Relaxed structures: P42/mnm Ti2N(110) on P63mc AlN(11-20)

4 cells of Ti2N(110) on 3 of AlN(11-20), with [1-11] along [1-101]; the film is strained by −1.2% and −3.9% in the plane and +1.5% along its normal. The learned potential PET-MAD placed the film on the substrate, for up to three pairs of terminations. DFT then relaxed up to 6 Å on each side of the interface, with the rest of the substrate held and the rest of the film rigid, and the same atoms of each slab alone.

The interface (72 Al, 104 N and 64 Ti atoms), relaxed in r2SCAN+rVV10:
240
Lattice="4.9718 5.3721 0 -9.9436 5.3721 0 0 0 44.8" pbc="T T F"
N -4.349 4.478 6.739
N 0.623 4.478 6.739
N -6.837 6.269 6.739
N -1.865 6.269 6.739
N 3.107 6.269 6.739
N -4.349 9.85 6.739
Al -0.103 0.734 6.91
Al -7.559 4.64 6.907
Al -2.587 4.64 6.907
Al 2.385 4.64 6.907
Al -5.074 6.106 6.91
Al -0.103 6.106 6.91
Al -2.484 1.804 8.222
Al -4.971 3.568 8.221
Al 0.001 3.568 8.221
Al -7.456 7.176 8.222
Al -2.484 7.176 8.222
Al -4.971 8.94 8.221
N 0.591 1.79 8.259
N -1.895 3.582 8.257
N 3.077 3.582 8.257
N -4.381 7.162 8.259
N 0.591 7.162 8.259
N -1.895 8.954 8.257
Al -0.009 0.891 9.834
Al -7.466 4.482 9.833
N -4.394 4.468 9.814
Al -2.494 4.482 9.833
N 0.577 4.468 9.814
Al 2.478 4.482 9.833
N -6.881 6.277 9.815
Al -4.981 6.263 9.834
N -1.909 6.277 9.815
Al -0.009 6.263 9.834
N 3.063 6.277 9.815
N -4.394 9.84 9.814
Al -2.494 1.794 11.369
N 0.582 1.79 11.367
Al -4.98 3.579 11.369
N -1.904 3.582 11.366
Al -0.009 3.579 11.369
N 3.068 3.582 11.366
Al -7.466 7.166 11.369
N -4.39 7.162 11.367
Al -2.494 7.166 11.369
N 0.582 7.162 11.367
Al -4.98 8.951 11.369
N -1.904 8.954 11.366
Al -0.008 0.895 12.915
Al -7.466 4.477 12.915
N -4.392 4.477 12.915
Al -2.494 4.477 12.915
N 0.58 4.477 12.915
Al 2.478 4.477 12.915
N -6.878 6.267 12.915
Al -4.98 6.267 12.915
N -1.906 6.267 12.915
Al -0.008 6.267 12.915
N 3.066 6.267 12.915
N -4.392 9.849 12.915
Al -2.494 1.791 14.466
N 0.58 1.791 14.466
Al -4.98 3.581 14.466
N -1.906 3.581 14.466
Al -0.008 3.581 14.466
N 3.066 3.581 14.466
Al -7.466 7.163 14.466
N -4.392 7.163 14.466
Al -2.494 7.163 14.466
N 0.58 7.163 14.466
Al -4.98 8.954 14.466
N -1.906 8.954 14.466
Al -0.008 0.895 16.017
Al -7.466 4.477 16.017
N -4.392 4.477 16.017
Al -2.494 4.477 16.017
N 0.58 4.477 16.017
Al 2.478 4.477 16.017
N -6.878 6.267 16.017
Al -4.98 6.267 16.017
N -1.906 6.267 16.017
Al -0.008 6.267 16.017
N 3.066 6.267 16.017
N -4.392 9.849 16.017
Al -2.494 1.791 17.568
N 0.58 1.791 17.568
Al -4.98 3.581 17.568
N -1.906 3.581 17.568
Al -0.008 3.581 17.568
N 3.066 3.581 17.568
Al -7.466 7.163 17.568
N -4.392 7.163 17.568
Al -2.494 7.163 17.568
N 0.58 7.163 17.568
Al -4.98 8.954 17.568
N -1.906 8.954 17.568
Al -0.001 0.894 19.126
Al -7.463 4.482 19.111
N -4.389 4.48 19.125
Al -2.498 4.472 19.128
N 0.581 4.472 19.115
Al 2.483 4.474 19.13
N -6.871 6.274 19.124
Al -4.974 6.276 19.129
N -1.908 6.262 19.124
Al -0.013 6.261 19.102
N 3.07 6.264 19.114
N -4.389 9.85 19.114
Al -0.024 3.555 20.643
N -1.891 8.956 20.647
Al -2.498 1.77 20.664
N 0.605 1.793 20.672
Al -4.977 3.574 20.669
N -1.923 3.561 20.688
N 3.073 3.597 20.711
N 0.567 7.146 20.655
Al -7.443 7.177 20.676
N -4.383 7.184 20.681
Al -2.502 7.17 20.67
Al -4.965 8.982 20.679
Al -0.097 6.204 22.141
N 0.507 4.443 22.194
Al -7.386 4.511 22.2
N -4.389 4.471 22.242
N -1.984 6.214 22.236
N 3.124 6.236 22.178
N -6.782 6.297 22.215
N -4.302 9.931 22.175
Al 0.073 0.968 22.288
Al -2.531 4.41 22.274
Al 2.432 4.479 22.264
Al -4.909 6.286 22.258
N 0.557 7.021 23.633
N -1.788 8.86 23.609
Al -2.549 1.568 23.726
Al -4.921 9.188 23.743
N 0.835 1.956 23.788
Al -4.827 3.456 23.766
Al -0.244 3.603 23.752
Al -2.549 7.134 23.808
Al -7.087 7.286 23.768
N -4.468 7.305 23.822
N -2.122 3.439 23.9
N 3.101 3.785 23.91
Ti -8.704 6.117 25.37
Ti 0.024 6.293 25.357
Ti 1.529 3.624 25.467
Ti -6.783 3.764 25.485
Ti -3.214 4.934 25.862
Ti -4.608 7.644 25.916
Ti -1.953 2.406 26.038
Ti 3.91 4.951 25.958
N -4.018 6.283 27.266
Ti -2.157 7.1 27.341
N -1.53 0.952 27.428
Ti -4.614 2.863 27.356
N -2.752 3.672 27.379
Ti -5.931 5.568 27.386
N -7.823 6.289 27.445
N -0.266 6.343 27.428
N -5.3 8.991 27.385
N -6.501 3.646 27.484
N 1.012 3.652 27.497
Ti -0.854 4.44 27.507
Ti 1.614 5.562 27.514
Ti -7.11 8.144 27.516
Ti 0.29 1.78 27.582
Ti -3.462 9.779 27.565
Ti -3.393 5.005 28.83
Ti -2.167 2.324 28.881
Ti 4.043 4.968 28.898
Ti -4.648 7.623 28.852
Ti -6.481 3.642 29.515
Ti 0.986 3.657 29.544
Ti -7.739 6.325 29.535
Ti -0.274 6.344 29.513
Ti -0.266 1.517 30.961
N -2.145 2.3 30.959
N 1.583 2.301 30.957
Ti -4.025 3.085 30.959
Ti -1.509 4.203 30.961
N -7.118 4.987 30.957
N -3.388 4.987 30.959
N 0.34 4.987 30.957
N 4.07 4.987 30.959
Ti -5.268 5.771 30.959
Ti 2.19 5.771 30.959
Ti -2.752 6.889 30.961
N -4.631 7.673 30.959
N -0.903 7.673 30.957
Ti -6.51 8.457 30.959
Ti -3.995 9.575 30.961
Ti -6.493 3.644 32.411
Ti 0.964 3.644 32.411
Ti -7.736 6.33 32.411
Ti -0.278 6.33 32.411
Ti -2.144 2.299 33.047
Ti -3.387 4.985 33.047
Ti 4.07 4.985 33.047
Ti -4.63 7.671 33.047
N -1.525 0.955 34.477
Ti 0.319 1.743 34.461
Ti -4.612 2.855 34.465
N -6.496 3.642 34.478
N -2.768 3.641 34.477
N 0.962 3.642 34.478
Ti -0.924 4.429 34.461
Ti -5.855 5.541 34.465
Ti 1.603 5.541 34.465
N -7.739 6.328 34.478
N -4.011 6.327 34.477
N -0.281 6.328 34.478
Ti -2.167 7.115 34.461
Ti -7.098 8.227 34.465
N -5.254 9.013 34.477
Ti -3.409 9.801 34.461
Ti -2.145 2.298 35.938
Ti -3.388 4.984 35.938
Ti 4.07 4.984 35.938
Ti -4.631 7.67 35.938
Ti -6.496 3.642 36.554
Ti 0.962 3.642 36.554
Ti -7.739 6.328 36.554
Ti -0.281 6.328 36.554
Ti -0.252 1.516 37.897
N 1.582 2.297 37.887
Ti -4.04 3.08 37.896
Ti -1.495 4.202 37.897
N -7.119 4.983 37.887
N 0.339 4.983 37.887
Ti -5.282 5.766 37.896
Ti 2.175 5.766 37.896
Ti -2.738 6.888 37.897
N -0.904 7.669 37.887
Ti -6.526 8.452 37.896
Ti -3.981 9.574 37.897
N -2.146 2.298 38.133
N -3.389 4.984 38.133
N 4.069 4.984 38.133
N -4.632 7.67 38.133

The strained slab of P42/mnm Ti2N(110) alone (32 N and 64 Ti atoms), relaxed in r2SCAN+rVV10:
96
Lattice="4.9718 5.3721 0 -9.9436 5.3721 0 0 0 25.92" pbc="T T F"
Ti -6.455 3.625 6.659
Ti 1.003 3.625 6.659
Ti -7.698 6.311 6.659
Ti -0.24 6.311 6.659
Ti -2.095 2.286 7.154
Ti -3.338 4.972 7.154
Ti 4.119 4.972 7.154
Ti -4.581 7.658 7.154
N -1.476 0.942 8.497
N -2.719 3.628 8.497
N -3.962 6.314 8.497
N -5.205 9 8.497
Ti 0.369 1.73 8.584
Ti -4.564 2.839 8.578
Ti -0.874 4.416 8.584
Ti -5.808 5.525 8.578
Ti 1.65 5.525 8.578
Ti -2.117 7.102 8.583
Ti -7.05 8.211 8.579
Ti -3.36 9.788 8.583
N -6.448 3.628 8.654
N 1.009 3.628 8.654
N -7.691 6.314 8.654
N -0.233 6.314 8.654
Ti -2.098 2.284 10.013
Ti -3.341 4.971 10.013
Ti 4.117 4.971 10.013
Ti -4.584 7.657 10.013
Ti -6.447 3.628 10.676
Ti 1.011 3.629 10.676
Ti -7.69 6.315 10.676
Ti -0.232 6.315 10.676
Ti -0.218 1.501 12.111
N -2.097 2.285 12.11
N 1.631 2.285 12.107
Ti -3.977 3.069 12.109
Ti -1.461 4.187 12.111
N -7.07 4.971 12.107
N -3.34 4.971 12.11
N 0.388 4.971 12.107
N 4.118 4.971 12.11
Ti -5.22 5.755 12.109
Ti 2.238 5.755 12.109
Ti -2.704 6.873 12.111
N -4.583 7.657 12.11
N -0.855 7.657 12.107
Ti -6.462 8.441 12.109
Ti -3.947 9.559 12.111
Ti -6.445 3.628 13.562
Ti 1.012 3.628 13.562
Ti -7.688 6.314 13.562
Ti -0.23 6.314 13.562
Ti -2.096 2.283 14.197
Ti -3.339 4.97 14.197
Ti 4.118 4.97 14.197
Ti -4.582 7.655 14.197
N -1.477 0.939 15.627
Ti 0.367 1.727 15.611
Ti -4.564 2.839 15.615
N -6.448 3.626 15.628
N -2.72 3.625 15.627
N 1.01 3.626 15.628
Ti -0.876 4.413 15.611
Ti -5.807 5.525 15.615
Ti 1.651 5.525 15.615
N -7.691 6.312 15.628
N -3.963 6.311 15.627
N -0.233 6.312 15.628
Ti -2.118 7.099 15.611
Ti -7.05 8.211 15.615
N -5.206 8.997 15.627
Ti -3.361 9.785 15.611
Ti -2.097 2.283 17.089
Ti -3.34 4.969 17.089
Ti 4.118 4.969 17.089
Ti -4.583 7.655 17.089
Ti -6.448 3.626 17.704
Ti 1.01 3.626 17.704
Ti -7.691 6.312 17.704
Ti -0.233 6.312 17.704
Ti -0.204 1.5 19.047
N 1.63 2.281 19.037
Ti -3.992 3.064 19.047
Ti -1.447 4.186 19.047
N -7.071 4.967 19.037
N 0.387 4.967 19.037
Ti -5.234 5.75 19.047
Ti 2.223 5.75 19.047
Ti -2.69 6.872 19.047
N -0.856 7.653 19.037
Ti -6.477 8.436 19.047
Ti -3.933 9.558 19.047
N -2.098 2.282 19.283
N -3.341 4.968 19.283
N 4.117 4.968 19.283
N -4.584 7.654 19.283

The interface (72 Al, 104 N and 64 Ti atoms), relaxed in r2SCAN+rVV10:
240
Lattice="4.9718 5.3721 0 -9.9436 5.3721 0 0 0 44.8" pbc="T T F"
N -4.349 4.478 6.533
N 0.623 4.478 6.533
N -6.837 6.269 6.532
N -1.865 6.269 6.532
N 3.107 6.269 6.532
N -4.349 9.85 6.533
Al -0.103 0.734 6.704
Al -7.559 4.64 6.701
Al -2.587 4.64 6.701
Al 2.385 4.64 6.701
Al -5.074 6.106 6.704
Al -0.103 6.106 6.704
Al -2.484 1.804 8.016
Al -4.971 3.568 8.015
Al 0.001 3.568 8.015
Al -7.456 7.176 8.016
Al -2.484 7.176 8.016
Al -4.971 8.94 8.015
N 0.591 1.79 8.053
N -1.895 3.582 8.051
N 3.077 3.582 8.051
N -4.381 7.162 8.053
N 0.591 7.162 8.053
N -1.895 8.954 8.051
Al -0.009 0.891 9.628
Al -7.466 4.482 9.627
N -4.394 4.468 9.608
Al -2.494 4.482 9.627
N 0.577 4.468 9.608
Al 2.478 4.482 9.627
N -6.881 6.277 9.609
Al -4.981 6.263 9.628
N -1.909 6.277 9.609
Al -0.009 6.263 9.628
N 3.063 6.277 9.609
N -4.394 9.84 9.608
Al -2.494 1.794 11.163
N 0.582 1.79 11.161
Al -4.98 3.579 11.163
N -1.904 3.582 11.16
Al -0.009 3.579 11.163
N 3.068 3.582 11.16
Al -7.466 7.166 11.163
N -4.39 7.162 11.161
Al -2.494 7.166 11.163
N 0.582 7.162 11.161
Al -4.98 8.951 11.163
N -1.904 8.954 11.16
Al -0.008 0.895 12.71
Al -7.466 4.477 12.71
N -4.392 4.477 12.71
Al -2.494 4.477 12.71
N 0.58 4.477 12.71
Al 2.478 4.477 12.71
N -6.878 6.267 12.71
Al -4.98 6.267 12.71
N -1.906 6.267 12.71
Al -0.008 6.267 12.71
N 3.066 6.267 12.71
N -4.392 9.849 12.71
Al -2.494 1.791 14.26
N 0.58 1.791 14.26
Al -4.98 3.581 14.26
N -1.906 3.581 14.26
Al -0.008 3.581 14.26
N 3.066 3.581 14.26
Al -7.466 7.163 14.26
N -4.392 7.163 14.26
Al -2.494 7.163 14.26
N 0.58 7.163 14.26
Al -4.98 8.954 14.26
N -1.906 8.954 14.26
Al -0.008 0.895 15.811
Al -7.466 4.477 15.811
N -4.392 4.477 15.811
Al -2.494 4.477 15.811
N 0.58 4.477 15.811
Al 2.478 4.477 15.811
N -6.878 6.267 15.811
Al -4.98 6.267 15.811
N -1.906 6.267 15.811
Al -0.008 6.267 15.811
N 3.066 6.267 15.811
N -4.392 9.849 15.811
Al -2.494 1.791 17.362
N 0.58 1.791 17.362
Al -4.98 3.581 17.362
N -1.906 3.581 17.362
Al -0.008 3.581 17.362
N 3.066 3.581 17.362
Al -7.466 7.163 17.362
N -4.392 7.163 17.362
Al -2.494 7.163 17.362
N 0.58 7.163 17.362
Al -4.98 8.954 17.362
N -1.906 8.954 17.362
Al 0.005 0.891 18.922
Al -7.451 4.468 18.933
N -4.402 4.488 18.919
Al -2.504 4.482 18.914
N 0.576 4.477 18.915
Al 2.473 4.472 18.89
N -6.882 6.266 18.933
Al -4.981 6.278 18.944
N -1.921 6.273 18.916
Al -0.024 6.27 18.88
N 3.083 6.256 18.903
N -4.376 9.847 18.91
Al -2.482 1.81 20.425
N 3.085 3.547 20.407
N 0.61 7.203 20.364
Al -4.974 8.955 20.444
N 0.567 1.78 20.501
Al -4.988 3.614 20.492
N -1.899 3.582 20.457
Al -0.013 3.566 20.469
Al -7.476 7.128 20.508
N -4.402 7.172 20.54
Al -2.5 7.152 20.495
N -1.922 8.945 20.51
Al 0.08 6.228 21.828
Al 2.494 4.495 21.874
Al -2.47 4.461 22.022
N 0.638 4.479 21.967
N -4.369 4.569 22.007
N -1.801 6.206 21.95
N 3.01 6.282 22.007
N -4.478 9.867 22.029
Al -0.059 0.954 22.09
Al -7.516 4.409 22.107
N -6.911 6.193 22.061
Al -5.011 6.306 22.136
N 0.392 7.302 23.337
N 2.753 3.488 23.448
Al -2.768 1.735 23.544
Al -5.356 9.033 23.454
N -2.098 3.529 23.61
Al -4.879 3.784 23.637
Al -1.433 7.096 23.562
N 0.59 1.738 23.693
Al 0.86 3.731 23.701
Al -7.362 7.008 23.682
N -1.93 8.922 23.667
N -4.839 7.231 23.853
Ti -2.336 4.957 24.985
Ti -3.365 7.922 24.974
Ti -0.909 2.512 25.091
Ti -9.336 5.489 25.132
N -7.151 6.347 25.518
Ti -4.982 5.671 25.929
Ti -6.078 8.452 25.976
Ti 2.652 5.732 26.291
N -5.489 3.736 26.445
N 2.059 3.84 26.432
N -3.111 6.418 26.352
N 0.749 6.457 26.43
N -4.157 9.184 26.406
N -0.429 1.137 26.5
Ti -3.631 2.958 26.457
N -1.737 3.783 26.464
Ti 0.186 4.582 26.534
Ti -1.138 7.198 26.625
Ti -7.265 4.561 26.681
Ti 1.435 1.99 26.761
Ti -2.44 5.133 27.849
Ti -3.779 7.716 27.8
Ti -1.133 2.449 27.897
Ti -4.895 10.457 27.863
Ti -5.268 3.924 28.524
Ti 2.254 3.864 28.537
Ti -6.435 6.582 28.518
Ti 0.903 6.542 28.555
Ti 0.885 1.703 29.913
Ti -7.823 4.381 29.887
Ti -0.369 4.389 29.909
Ti -1.625 7.082 29.853
N -3.481 7.875 29.934
N -0.992 2.496 29.968
Ti -2.893 3.293 30.007
N -5.964 5.192 29.981
N -2.238 5.19 29.959
N 1.488 5.172 29.973
Ti 3.328 5.969 30.036
N -7.196 7.868 29.984
N 0.233 7.871 29.97
N -4.714 10.559 29.96
Ti -4.122 5.982 30.104
Ti -5.358 8.658 30.093
Ti -5.351 3.838 31.423
Ti 2.107 3.838 31.423
Ti -6.594 6.524 31.423
Ti 0.864 6.524 31.423
Ti -1.002 2.494 32.058
Ti -2.245 5.18 32.058
Ti -3.488 7.866 32.058
Ti -4.731 10.552 32.058
N -0.382 1.15 33.487
Ti 1.468 1.94 33.482
Ti -3.474 3.047 33.49
N -5.353 3.837 33.495
N -1.624 3.836 33.487
N 2.105 3.837 33.495
Ti -7.233 4.626 33.482
Ti 0.225 4.626 33.482
Ti -4.717 5.733 33.49
Ti 2.741 5.733 33.49
N -6.596 6.523 33.495
N -2.867 6.522 33.487
N 0.862 6.523 33.495
Ti -1.018 7.312 33.482
Ti -5.96 8.419 33.49
N -4.11 9.208 33.487
Ti -1 2.493 34.928
Ti -2.242 5.179 34.928
Ti -3.485 7.865 34.928
Ti -4.728 10.551 34.928
Ti -5.361 3.832 35.578
Ti 2.097 3.832 35.578
Ti -6.604 6.518 35.578
Ti 0.854 6.518 35.578
Ti 0.855 1.692 36.981
Ti -2.87 3.286 36.972
Ti -7.846 4.378 36.981
Ti -0.388 4.378 36.981
N -5.979 5.176 37.022
N 1.478 5.176 37.022
Ti -4.113 5.972 36.972
Ti 3.344 5.972 36.972
Ti -1.631 7.064 36.981
N -7.222 7.862 37.022
N 0.235 7.862 37.022
Ti -5.356 8.658 36.972
N -1.011 2.487 37.075
N -2.253 5.174 37.075
N -3.496 7.86 37.075
N -4.739 10.546 37.075
Ti -5.364 3.829 38.366
Ti 2.094 3.829 38.366
Ti -6.607 6.515 38.366
Ti 0.851 6.515 38.366

The strained slab of P42/mnm Ti2N(110) alone (32 N and 64 Ti atoms), relaxed in r2SCAN+rVV10:
96
Lattice="4.9718 5.3721 0 -9.9436 5.3721 0 0 0 26.88" pbc="T T F"
Ti -0.871 2.536 6.836
Ti -9.572 5.222 6.836
Ti -2.115 5.222 6.836
Ti -3.358 7.908 6.836
Ti 1.625 2.001 8.131
Ti -3.361 3.075 8.143
N -5.218 3.881 8.067
N 2.24 3.881 8.067
Ti -7.076 4.687 8.131
Ti 0.382 4.687 8.131
Ti -4.604 5.761 8.143
Ti 2.854 5.761 8.143
N -6.461 6.567 8.067
N 0.997 6.567 8.067
Ti -0.861 7.373 8.131
Ti -5.847 8.447 8.143
N -0.246 1.195 8.178
N -1.489 3.881 8.178
N -2.732 6.567 8.178
N -3.975 9.253 8.178
Ti -0.866 2.539 9.596
Ti -9.566 5.225 9.596
Ti -2.109 5.225 9.596
Ti -3.351 7.911 9.596
Ti -5.224 3.878 10.235
Ti 2.233 3.878 10.235
Ti -6.468 6.564 10.235
Ti 0.99 6.564 10.235
Ti 1.012 1.748 11.683
N -4.6 2.537 11.67
N -0.871 2.536 11.677
Ti -2.754 3.325 11.676
Ti -7.689 4.434 11.684
Ti -0.231 4.434 11.683
N -9.572 5.222 11.677
N -5.843 5.223 11.67
N -2.114 5.222 11.677
N 1.615 5.223 11.67
Ti -3.997 6.011 11.676
Ti 3.461 6.011 11.676
Ti -1.474 7.12 11.683
N -7.086 7.909 11.67
N -3.357 7.908 11.677
Ti -5.24 8.697 11.676
Ti -5.221 3.88 13.126
Ti 2.236 3.88 13.126
Ti -6.464 6.566 13.126
Ti 0.994 6.566 13.126
Ti -0.872 2.535 13.761
Ti -9.573 5.222 13.761
Ti -2.115 5.222 13.761
Ti -3.358 7.908 13.761
N -0.252 1.192 15.191
Ti 1.597 1.982 15.185
Ti -3.344 3.089 15.193
N -5.223 3.879 15.198
N -1.495 3.878 15.191
N 2.235 3.879 15.198
Ti -7.103 4.668 15.185
Ti 0.354 4.668 15.185
Ti -4.587 5.775 15.193
Ti 2.87 5.775 15.193
N -6.466 6.565 15.198
N -2.738 6.564 15.191
N 0.992 6.565 15.198
Ti -0.889 7.354 15.185
Ti -5.83 8.461 15.193
N -3.981 9.25 15.191
Ti -0.87 2.535 16.631
Ti -9.57 5.221 16.631
Ti -2.113 5.221 16.631
Ti -3.356 7.907 16.631
Ti -5.231 3.874 17.281
Ti 2.226 3.874 17.281
Ti -6.474 6.56 17.281
Ti 0.984 6.56 17.281
Ti 0.985 1.734 18.684
N -4.607 2.532 18.725
Ti -2.741 3.328 18.675
Ti -7.716 4.42 18.684
Ti -0.258 4.42 18.684
N -5.849 5.218 18.725
N 1.608 5.218 18.725
Ti -3.984 6.014 18.675
Ti 3.474 6.014 18.675
Ti -1.501 7.106 18.684
N -7.093 7.904 18.725
Ti -5.227 8.7 18.675
N -0.881 2.529 18.778
N -9.582 5.215 18.778
N -2.124 5.215 18.778
N -3.367 7.902 18.778
Ti -5.234 3.871 20.069
Ti 2.223 3.871 20.069
Ti -6.477 6.557 20.069
Ti 0.98 6.557 20.069

The interface (72 Al, 104 N and 64 Ti atoms), relaxed in r2SCAN+rVV10:
240
Lattice="4.9718 5.3721 0 -9.9436 5.3721 0 0 0 44.8" pbc="T T F"
N -4.349 4.478 6.646
N 0.623 4.478 6.646
N -6.837 6.269 6.645
N -1.865 6.269 6.645
N 3.107 6.269 6.645
N -4.349 9.85 6.646
Al -0.103 0.734 6.816
Al -7.559 4.64 6.813
Al -2.587 4.64 6.813
Al 2.385 4.64 6.813
Al -5.074 6.106 6.816
Al -0.103 6.106 6.816
Al -2.484 1.804 8.128
Al -4.971 3.568 8.127
Al 0.001 3.568 8.127
Al -7.456 7.176 8.128
Al -2.484 7.176 8.128
Al -4.971 8.94 8.127
N 0.591 1.79 8.166
N -1.895 3.582 8.164
N 3.077 3.582 8.164
N -4.381 7.162 8.166
N 0.591 7.162 8.166
N -1.895 8.954 8.164
Al -0.009 0.891 9.74
Al -7.466 4.482 9.739
N -4.394 4.468 9.721
Al -2.494 4.482 9.739
N 0.577 4.468 9.721
Al 2.478 4.482 9.739
N -6.881 6.277 9.721
Al -4.981 6.263 9.74
N -1.909 6.277 9.721
Al -0.009 6.263 9.74
N 3.063 6.277 9.721
N -4.394 9.84 9.721
Al -2.494 1.794 11.276
N 0.582 1.79 11.274
Al -4.98 3.579 11.275
N -1.904 3.582 11.273
Al -0.009 3.579 11.275
N 3.068 3.582 11.273
Al -7.466 7.166 11.276
N -4.39 7.162 11.274
Al -2.494 7.166 11.276
N 0.582 7.162 11.274
Al -4.98 8.951 11.275
N -1.904 8.954 11.273
Al -0.008 0.895 12.822
Al -7.466 4.477 12.822
N -4.392 4.477 12.822
Al -2.494 4.477 12.822
N 0.58 4.477 12.822
Al 2.478 4.477 12.822
N -6.878 6.267 12.822
Al -4.98 6.267 12.822
N -1.906 6.267 12.822
Al -0.008 6.267 12.822
N 3.066 6.267 12.822
N -4.392 9.849 12.822
Al -2.494 1.791 14.373
N 0.58 1.791 14.373
Al -4.98 3.581 14.373
N -1.906 3.581 14.373
Al -0.008 3.581 14.373
N 3.066 3.581 14.373
Al -7.466 7.163 14.373
N -4.392 7.163 14.373
Al -2.494 7.163 14.373
N 0.58 7.163 14.373
Al -4.98 8.954 14.373
N -1.906 8.954 14.373
Al -0.008 0.895 15.924
Al -7.466 4.477 15.924
N -4.392 4.477 15.924
Al -2.494 4.477 15.924
N 0.58 4.477 15.924
Al 2.478 4.477 15.924
N -6.878 6.267 15.924
Al -4.98 6.267 15.924
N -1.906 6.267 15.924
Al -0.008 6.267 15.924
N 3.066 6.267 15.924
N -4.392 9.849 15.924
Al -2.494 1.791 17.475
N 0.58 1.791 17.475
Al -4.98 3.581 17.475
N -1.906 3.581 17.475
Al -0.008 3.581 17.475
N 3.066 3.581 17.475
Al -7.466 7.163 17.475
N -4.392 7.163 17.475
Al -2.494 7.163 17.475
N 0.58 7.163 17.475
Al -4.98 8.954 17.475
N -1.906 8.954 17.475
Al -0.023 0.901 19.016
Al -7.467 4.462 19.026
N -4.388 4.465 19.038
Al -2.485 4.473 19.045
N 0.58 4.489 19.014
Al 2.472 4.485 19.02
N -6.872 6.252 19.004
Al -4.977 6.252 19.002
N -1.899 6.263 19.039
Al 0.002 6.279 19.048
N 3.054 6.281 19.048
N -4.393 9.849 19.03
N 0.57 1.823 20.535
Al -7.5 7.157 20.519
Al -4.998 8.914 20.55
Al -2.48 1.822 20.621
Al -4.978 3.566 20.586
N -1.898 3.62 20.631
Al 0.008 3.631 20.579
N 3.07 3.567 20.554
N -4.392 7.127 20.557
Al -2.483 7.12 20.609
N 0.584 7.171 20.619
N -1.914 8.912 20.574
N -6.971 6.13 22.012
Al -5.11 6.182 22.01
Al 0.036 0.891 22.081
Al -7.584 4.368 22.102
N 0.717 4.606 22.054
Al 2.586 4.552 22.104
N -4.469 9.815 22.119
N -4.422 4.452 22.185
N -1.91 6.285 22.24
N 3.149 6.338 22.172
Al -2.431 4.473 22.251
Al 0.086 6.359 22.275
N 0.688 1.794 23.524
Al 0.356 3.591 23.523
Al -7.394 7.13 23.507
Al -5.252 3.536 23.612
N 3.029 3.561 23.607
Al -2.964 7.021 23.645
N -4.797 7.061 23.559
N -1.485 3.776 23.723
N 0.932 7.427 23.722
N -2.21 8.751 23.675
Al -5.059 8.906 23.659
Al -2.112 2.012 23.752
N -7.284 6.637 25.395
N -1.438 1.216 25.489
N 0.99 3.846 25.454
Ti -7.827 4.651 25.5
Ti -5.286 6.07 25.487
N -4.792 9.336 25.518
Ti 0.579 1.837 25.576
N -5.711 4.096 25.566
N -3.33 6.58 25.62
Ti -0.877 4.617 25.659
Ti 1.753 5.738 25.681
Ti -6.853 8.641 25.683
Ti -1.709 7.583 25.828
Ti -4.165 2.919 25.895
N -0.134 6.444 25.865
N -2.557 3.846 26.244
Ti 4.402 5.228 27.05
Ti -4.241 8.028 27.082
Ti -1.756 2.388 27.173
Ti -3.092 5.38 27.205
Ti -7.388 6.59 27.649
Ti 1.179 3.845 27.699
Ti -6.114 3.954 27.737
Ti -0.02 6.559 27.869
N 1.903 2.542 29.145
Ti -6.196 8.722 29.122
Ti 0.061 1.748 29.205
N -1.832 2.552 29.225
N -3.07 5.24 29.246
N 0.671 5.209 29.215
N 4.385 5.233 29.176
N -6.804 5.267 29.175
Ti 2.505 6.016 29.19
Ti -4.957 6.055 29.211
Ti -2.434 7.155 29.246
N -4.315 7.94 29.191
N -0.599 7.958 29.224
Ti -3.671 9.826 29.169
Ti -3.719 3.345 29.251
Ti -1.177 4.444 29.267
Ti -6.178 3.9 30.651
Ti 1.279 3.9 30.651
Ti -7.421 6.586 30.651
Ti 0.036 6.587 30.651
Ti -1.829 2.556 31.286
Ti -3.072 5.242 31.286
Ti 4.385 5.242 31.286
Ti -4.315 7.928 31.286
N -1.21 1.214 32.737
Ti 0.641 1.999 32.739
Ti -4.301 3.116 32.741
N -6.18 3.9 32.739
N -2.452 3.901 32.737
N 1.278 3.9 32.739
Ti -8.06 4.685 32.739
Ti -0.602 4.685 32.739
Ti -5.544 5.802 32.741
Ti 1.913 5.802 32.741
N -7.423 6.586 32.739
N -3.695 6.587 32.737
N 0.035 6.586 32.739
Ti -1.845 7.371 32.739
Ti -6.787 8.488 32.741
N -4.938 9.273 32.737
Ti -1.828 2.558 34.152
Ti -3.071 5.244 34.152
Ti 4.386 5.244 34.152
Ti -4.314 7.93 34.152
Ti -6.181 3.899 34.83
Ti 1.276 3.899 34.83
Ti -7.424 6.585 34.83
Ti 0.033 6.585 34.83
Ti 0.051 1.769 36.213
N -1.83 2.555 36.191
Ti -3.712 3.34 36.214
Ti -1.192 4.455 36.213
N -3.073 5.241 36.191
N 4.385 5.241 36.191
Ti -4.955 6.026 36.214
Ti 2.503 6.026 36.214
Ti -2.435 7.141 36.213
N -4.316 7.927 36.191
Ti -6.198 8.712 36.214
Ti -3.678 9.827 36.213
N 1.898 2.556 36.333
N -6.803 5.242 36.333
N 0.655 5.242 36.333
N -0.588 7.928 36.333
Ti -6.184 3.897 37.706
Ti 1.274 3.897 37.706
Ti -7.426 6.583 37.706
Ti 0.031 6.583 37.706
Ti -1.835 2.549 38.207
Ti -3.078 5.235 38.207
Ti 4.38 5.235 38.207
Ti -4.32 7.921 38.207
